Relaxed structures: In0.4375Ga0.5625P/ZnS0.25Te0.75 on GaAs0.75Sb0.25(110)

Each layer is strained to the substrate's lattice, and an alloy is one quasirandom cell.

Bulk In0.4375Ga0.5625P, strained in its (110) plane (9 Ga, 7 In and 16 P atoms), relaxed in r2SCAN+rVV10:
32
Lattice="8.1544 0 0 0 11.532 0 0 0 7.862" pbc="T T T"
In 4.114 0.026 0.946
In 8.115 0.025 0.948
P 2.139 4.315 0.879
Ga 4.117 5.687 0.943
In 8.125 5.69 0.948
P 6.113 9.981 0.879
P 6.025 4.205 0.984
P 2.039 10.102 0.988
P 4.188 1.458 3.047
P 8.041 1.484 3.035
In 2.053 2.886 2.993
Ga 6.096 2.887 3
P 4.079 7.016 2.954
In 2.061 8.606 3.015
In 6.098 8.596 3.007
P 0.004 7.105 3.055
P 6.114 4.332 4.917
Ga 4.108 5.702 4.941
P 2.047 10.315 4.92
Ga 4.108 0.059 4.952
Ga 8.119 0.071 4.952
P 2.034 4.441 5.012
Ga 8.119 5.713 4.95
P 6.1 10.193 5.018
P 0 1.594 6.796
P 4.077 1.57 6.779
Ga 2.057 2.92 6.826
Ga 6.098 2.9 6.833
P 8.047 7.219 6.773
In 2.057 8.609 6.821
Ga 6.1 8.611 6.822
P 4.186 7.131 6.859

Bulk ZnS0.25Te0.75, strained in its (110) plane (4 S, 12 Te and 16 Zn atoms), relaxed in r2SCAN+rVV10:
32
Lattice="8.1544 0 0 0 11.532 0 0 0 8.5139" pbc="T T T"
S 2.012 4.266 1.102
Te 6.135 4.261 1.095
Zn 0.166 5.689 1.062
Zn 3.903 5.657 1.085
S 1.996 10.101 1.096
Te 6.141 10.135 1.089
Zn 3.897 11.42 1.072
Zn 0.165 0.027 1.222
Zn 1.909 2.9 3.039
S 0.106 1.38 3.161
Te 4.024 1.393 3.168
Zn 6.303 2.681 3.182
Te 0.081 7.234 3.155
Te 3.98 7.227 3.163
Zn 6.104 8.634 3.171
Zn 2.033 8.945 3.201
Zn 0.178 0.059 5.149
Te 2.014 4.232 5.309
Te 6.141 4.254 5.285
Zn 0.029 5.84 5.315
Zn 4.048 5.794 5.309
S 1.995 10.11 5.293
Te 6.138 10.13 5.291
Zn 3.882 11.458 5.306
Te 0.077 1.346 7.466
Te 3.998 1.375 7.469
Zn 6.13 2.82 7.452
Te 0.085 7.233 7.481
Te 4.005 7.237 7.481
Zn 6.139 8.688 7.466
Zn 2.02 8.96 7.451
Zn 2.018 3.026 7.634

A superlattice of the two layers (18 Ga, 14 In, 32 P, 8 S, 24 Te and 32 Zn atoms), relaxed in r2SCAN:
128
Lattice="8.1544 0 0 0 11.532 0 0 0 32.7517" pbc="T T T"
P 2.047 10.024 0.869
P 2.14 4.312 0.972
P 6.112 9.982 0.977
P 6.017 4.229 1.075
In 8.143 5.633 1.128
In 8.141 11.439 1.132
Ga 4.086 5.623 1.174
In 4.095 11.45 1.157
In 2.058 8.601 2.97
P 4.184 1.472 3.142
P 8.047 1.489 3.111
In 2.051 2.883 3.069
Ga 6.099 2.893 3.065
P 4.077 7.032 3.078
In 6.099 8.592 3.077
P 0.005 7.118 3.158
P 2.049 10.298 4.921
Ga 4.106 0.052 5.031
Ga 8.124 0.064 5.024
P 6.118 4.325 4.994
Ga 4.107 5.694 5.042
Ga 8.125 5.709 5.043
P 2.036 4.431 5.098
P 6.102 10.19 5.089
P 0.005 1.577 6.875
P 4.077 1.555 6.86
Ga 2.058 2.904 6.907
Ga 6.102 2.885 6.899
P 4.186 7.13 6.94
P 8.051 7.217 6.857
In 2.058 8.614 6.857
Ga 6.103 8.607 6.89
P 2.141 4.297 8.825
P 6.119 9.977 8.807
In 4.115 0.013 8.889
In 8.122 0.017 8.899
P 6.03 4.196 8.903
Ga 4.117 5.671 8.871
In 8.131 5.681 8.888
P 2.042 10.085 8.917
In 2.06 2.868 10.942
Ga 6.1 2.887 10.917
P 4.086 7 10.866
In 6.1 8.588 10.923
P 4.197 1.446 10.987
P 8.043 1.475 10.991
P 0.002 7.09 10.994
In 2.065 8.584 10.953
P 6.117 4.318 12.837
Ga 4.104 0.054 12.9
Ga 8.133 0.053 12.911
Ga 4.102 5.712 12.86
Ga 8.135 5.711 12.899
P 6.11 10.175 12.938
P 2.049 10.309 12.863
P 2.041 4.439 12.961
Ga 6.118 2.752 14.645
Ga 2.036 2.869 14.716
P 4.142 7.168 14.741
Ga 6.124 8.517 14.672
P 0.037 1.511 14.799
P 4.039 1.513 14.76
P 8.091 7.172 14.755
In 2.031 8.644 14.776
Zn 3.912 0.048 16.577
Zn 0.143 5.748 16.591
Zn 3.922 5.732 16.597
Zn 0.147 0.186 16.741
S 2.013 4.257 16.7
Te 6.132 10.155 16.735
Te 6.132 4.256 16.805
S 2.004 10.208 16.871
Zn 1.915 2.908 18.675
S 0.102 1.386 18.812
Te 4.029 1.384 18.814
Te 0.087 7.233 18.773
Te 3.975 7.227 18.778
Zn 6.104 8.645 18.834
Zn 6.301 2.672 18.892
Zn 2.034 8.965 18.911
Zn 0.177 0.074 20.799
Te 2.014 4.239 20.943
Zn 4.042 5.808 20.941
Zn 0.032 5.853 20.949
Te 6.139 4.278 20.958
S 1.992 10.123 20.981
Te 6.142 10.133 20.953
Zn 3.885 11.459 20.955
Te 0.072 1.361 23.116
Te 4.005 1.387 23.111
Zn 6.131 2.845 23.122
Te 0.083 7.232 23.126
Te 4 7.237 23.131
Zn 6.136 8.685 23.125
Zn 2.015 8.959 23.116
Zn 2.021 3.031 23.273
Zn 0.157 5.686 25.222
Zn 3.898 11.432 25.223
S 2.011 4.273 25.256
Te 6.128 4.265 25.29
Zn 3.9 5.672 25.261
S 1.994 10.116 25.251
Te 6.133 10.127 25.267
Zn 0.15 0.026 25.376
Zn 1.907 2.905 27.192
S 0.103 1.381 27.314
Te 4.02 1.397 27.321
Te 0.085 7.233 27.315
Zn 2.03 8.953 27.341
Zn 6.302 2.677 27.378
Te 3.975 7.231 27.353
Zn 6.106 8.627 27.358
Zn 0.153 0.066 29.3
S 1.989 10.119 29.424
Zn 3.895 11.44 29.436
Te 2.008 4.228 29.455
Te 6.134 4.241 29.492
Zn 0.006 5.818 29.464
Zn 4.056 5.771 29.486
Te 6.136 10.113 29.486
Te 4.066 1.42 31.566
Te 0.016 1.467 31.552
Te 0.024 7.276 31.591
Zn 2.052 8.928 31.551
Te 4.053 7.176 31.695
Zn 2.065 3.037 31.803
Zn 6.097 3.029 31.825
Zn 6.093 8.792 31.759
